Relaxed point defects in In4HgMgSe8 (R3m)

Each is one defect in a periodic cell, named by the atoms that it adds and removes. Nearby atoms may have rearranged, and its site needn't be the most stable one. Unless it was free, the lattice is the bulk crystal's, which may come from another functional.

One In vacancy (Hg5In19Mg5Se40), relaxed in r2SCAN+rVV10:
69
Lattice="8.0382 -4.6408 6.5059 4.0191 2.3204 -13.0118 16.0763 13.9225 -19.5176" pbc="T T T"
In 20.055 11.622 -26.018
Se 22.207 12.868 -25.173
Se 17.911 12.882 -25.15
In 24.063 11.533 -23.59
In 16.093 11.831 -23.322
Se 17.867 10.262 -22.212
Se 14.261 10.33 -22.048
Se 25.926 10.342 -22.03
Se 22.263 10.365 -21.943
Hg 20.006 11.604 -21.497
Mg 16.133 9.231 -20.438
Mg 24.144 9.329 -20.324
In 20.183 6.908 -19.39
In 12.001 6.989 -19.375
Se 14.219 8.215 -18.724
Se 17.949 8.172 -18.7
Se 16.062 11.391 -18.738
Se 20.037 11.564 -18.697
Se 22.337 8.191 -18.608
In 16.073 6.903 -17.103
In 18.12 10.426 -17.105
In 13.977 10.494 -17.147
In 21.992 10.523 -17.12
Se 16.033 9.291 -15.656
Se 14.239 5.714 -15.485
Se 17.883 5.712 -15.48
Se 12.082 9.517 -15.466
Se 20.09 9.486 -15.508
Se 24.098 9.487 -15.525
Se 9.836 5.671 -15.427
Hg 12.021 6.975 -15.277
Hg 20.099 6.96 -14.813
Mg 7.975 4.626 -13.791
Mg 16.076 4.652 -13.82
In 11.998 2.363 -12.987
Se 14.152 3.631 -12.17
Se 15.987 6.811 -12.165
Se 6.123 3.58 -12.117
Se 9.841 3.59 -12.131
Se 17.874 3.611 -12.076
Se 19.986 6.944 -12.092
Se 13.803 5.931 -10.997
In 7.956 2.185 -10.628
In 16.036 2.378 -10.404
In 18.034 5.83 -10.425
In 9.846 5.676 -10.292
Se 12.096 4.897 -9.199
Se 6.15 1.014 -9.006
Se 9.801 1.087 -9.003
Se 7.838 4.553 -9.003
Se 14.21 1.09 -8.926
Se 16.08 4.659 -8.941
Hg 11.988 2.382 -8.413
Hg 3.997 2.326 -8.334
Mg 7.983 -0.002 -7.352
In 11.997 -2.326 -6.373
Se 9.834 -1.057 -5.647
Se 7.991 2.15 -5.638
Se 16.105 2.096 -5.566
Se 12.01 2.34 -5.643
Se 4.007 2.463 -5.587
In 5.912 1.21 -4.08
In 10.058 1.208 -4.065
In 13.917 1.222 -4.064
In 2.086 1.296 -4.114
Se 7.978 0.008 -2.611
Se 3.959 0.237 -2.478
Se 11.99 0.228 -2.459
Se 8.013 -2.453 0.861
